Relaxed crystal structures

Bi2CuO4 (I422), relaxed in r2SCAN+rVV10:
{"group": "I422", "cell": {"a": 8.707, "c": 5.591}, "sites": [["Cu", "2a", 0, 0, 0], ["Cu", "2b", 0, 0, 0.5], ["Bi", "8j", 0.1501, 0.6501, 0.25], ["O", "8g", 0.1648, 0.1648, 0], ["O", "8i", 0.2121, 0, 0.5]]}

BaCuSi2O6 (I4/mmm), relaxed in r2SCAN+rVV10:
{"group": "I4/mmm", "cell": {"a": 7.101, "c": 10.847}, "sites": [["Ba", "4d", 0, 0.5, 0.25], ["Cu", "4e", 0, 0, 0.1257], ["Si", "8h", 0.2732, 0.2732, 0], ["O", "8j", 0.2343, 0.5, 0], ["O", "16m", 0.1914, 0.1914, 0.1271]]}

BaCuSi2O6 (P4/mmm), relaxed in r2SCAN+rVV10:
{"group": "P4/mmm", "cell": {"a": 7.074, "c": 5.606}, "sites": [["Ba", "2e", 0, 0.5, 0.5], ["Cu", "2g", 0, 0, 0.2489], ["Si", "4j", 0.2731, 0.2731, 0], ["O", "4n", 0.2339, 0.5, 0], ["O", "8r", 0.1927, 0.1927, 0.2477]]}

Cs4CuO3 (Immm), relaxed in r2SCAN+rVV10:
{"group": "Immm", "cell": {"a": 12.548, "b": 11.673, "c": 5.832}, "sites": [["Cu", "2a", 0, 0, 0], ["Cu", "2c", 0.5, 0.5, 0], ["Cs", "8n", 0.3273, 0.3115, 0], ["Cs", "4g", 0, 0.3369, 0], ["Cs", "4e", 0.243, 0, 0], ["O", "4f", 0.1917, 0.5, 0], ["O", "8l", 0, 0.1117, 0.2487]]}

RaCuSi2O6 (P4/mmm), relaxed in r2SCAN+rVV10:
{"group": "P4/mmm", "cell": {"a": 7.111, "c": 5.69}, "sites": [["Ra", "2e", 0, 0.5, 0.5], ["Cu", "2g", 0, 0, 0.2433], ["Si", "4j", 0.2736, 0.2736, 0], ["O", "4n", 0.2357, 0.5, 0], ["O", "8r", 0.1922, 0.1922, 0.2428]]}

CuSi2O5 (Imm2), relaxed in r2SCAN+rVV10:
{"group": "Imm2", "cell": {"a": 10.529, "b": 5.486, "c": 7.801}, "sites": [["Cu", "4d", 0, 0.2533, 0], ["Si", "4c", 0.2755, 0, -0.014], ["Si", "4c", 0.2583, 0, 0.3717], ["O", "4c", 0.1214, 0, -0.0222], ["O", "4c", 0.3726, 0, 0.5126], ["O", "4c", 0.3233, 0, 0.1833], ["O", "8e", 0.3255, 0.2513, 0.8957]]}

CuGeSiO5 (Imm2), relaxed in r2SCAN+rVV10:
{"group": "Imm2", "cell": {"a": 10.282, "b": 5.603, "c": 7.88}, "sites": [["Cu", "4d", 0, 0.2513, 0], ["Si", "4c", 0.2839, 0, -0.0305], ["Ge", "4c", 0.256, 0, 0.3543], ["O", "4c", 0.1253, 0, -0.0251], ["O", "4c", 0.3734, 0, 0.5148], ["O", "4c", 0.3403, 0, 0.1623], ["O", "8e", 0.3366, 0.2392, 0.8723]]}

SrCuSi2O6 (P-1), relaxed in r2SCAN+rVV10:
{"group": "P-1", "cell": {"a": 5.578, "b": 6.861, "c": 7.099, "alpha": 91.46, "beta": 100.81, "gamma": 92.76}, "sites": [["Sr", "1a", 0, 0, 0], ["Sr", "1g", 0, 0.5, 0.5], ["Cu", "2i", 0.242, 0.0043, 0.4612], ["Si", "2i", 0.4482, 0.2395, 0.7976], ["Si", "2i", 0.4663, 0.2965, 0.2479], ["O", "2i", 0.1839, 0.1558, 0.6822], ["O", "2i", 0.2046, 0.2454, 0.3067], ["O", "2i", 0.2993, 0.7811, 0.6155], ["O", "2i", 0.3132, 0.8636, 0.2392], ["O", "2i", 0.4342, 0.2186, 0.0243], ["O", "2i", 0.4677, 0.4691, 0.7474]]}

Cs2CuO2 (Ibam), relaxed in r2SCAN+rVV10:
{"group": "Ibam", "cell": {"a": 9.782, "b": 7.813, "c": 5.887}, "sites": [["Cu", "4c", 0, 0, 0], ["O", "8f", 0.1333, 0, 0.25], ["Cs", "8j", 0.3425, 0.1553, 0]]}

K2CuO2 (Cmmm), relaxed in r2SCAN+rVV10:
{"group": "Cmmm", "cell": {"a": 4.747, "b": 10.95, "c": 2.928}, "sites": [["K", "4i", 0, 0.329, 0], ["Cu", "2a", 0, 0, 0], ["O", "4j", 0, 0.1203, 0.5]]}

K2CuO2 (Immm), relaxed in r2SCAN+rVV10:
{"group": "Immm", "cell": {"a": 8.335, "b": 6.002, "c": 2.99}, "sites": [["Cu", "2a", 0, 0, 0], ["K", "4f", 0.1752, 0.5, 0], ["O", "4h", 0, 0.2142, 0.5]]}

Pb2CuO3 (Ibam), relaxed in r2SCAN+rVV10:
{"group": "Ibam", "cell": {"a": 8.398, "b": 9.16, "c": 5.543}, "sites": [["Cu", "4c", 0, 0, 0], ["O", "8f", 0.1595, 0, 0.25], ["O", "4b", 0.5, 0, 0.25], ["Pb", "8j", 0.3359, 0.1337, 0]]}

CuSi2O5 (Imm2), relaxed in r2SCAN+D4:
{"group": "Imm2", "cell": {"a": 10.634, "b": 5.487, "c": 7.859}, "sites": [["Cu", "4d", 0, 0.2531, 0], ["Si", "4c", 0.2731, 0, -0.0107], ["Si", "4c", 0.2594, 0, 0.3736], ["O", "4c", 0.1206, 0, -0.0191], ["O", "4c", 0.3742, 0, 0.5107], ["O", "4c", 0.3207, 0, 0.1849], ["O", "8e", 0.3228, 0.251, 0.8996]]}

CuSi2O5 (Ama2), relaxed in r2SCAN+D4:
{"group": "Ama2", "cell": {"a": 5.487, "b": 10.73, "c": 7.868}, "sites": [["Cu", "4a", 0, 0, 0], ["Si", "4b", 0.25, 0.2282, 0.4854], ["Si", "4b", 0.25, 0.2367, 0.8669], ["O", "4b", 0.25, 0.1238, 0.0043], ["O", "4b", 0.25, 0.1757, 0.6783], ["O", "4b", 0.25, 0.3794, 0.487], ["O", "8c", 0.0007, 0.3182, 0.8926]]}

CuSi2O5 (Cmc21), relaxed in r2SCAN+D4:
{"group": "Cmc2_1", "cell": {"a": 7.54, "b": 10.4, "c": 5.344}, "sites": [["Cu", "4a", 0, -0.0006, 0.22], ["Si", "8b", 0.293, 0.1683, -0.023], ["O", "8b", 0.1724, 0.0397, 0.9702], ["O", "4a", 0, 0.6312, -0.0062], ["O", "8b", 0.2399, 0.2507, 0.2228]]}

CuSi2O5 (Cmc21), relaxed in r2SCAN+rVV10:
{"group": "Cmc2_1", "cell": {"a": 7.518, "b": 10.314, "c": 5.333}, "sites": [["Cu", "4a", 0, -0.0013, 0.22], ["Si", "8b", 0.2932, 0.1682, -0.0146], ["O", "8b", 0.1735, 0.0382, 0.9704], ["O", "4a", 0, 0.6318, 0.0216], ["O", "8b", 0.2285, 0.2512, 0.2269]]}
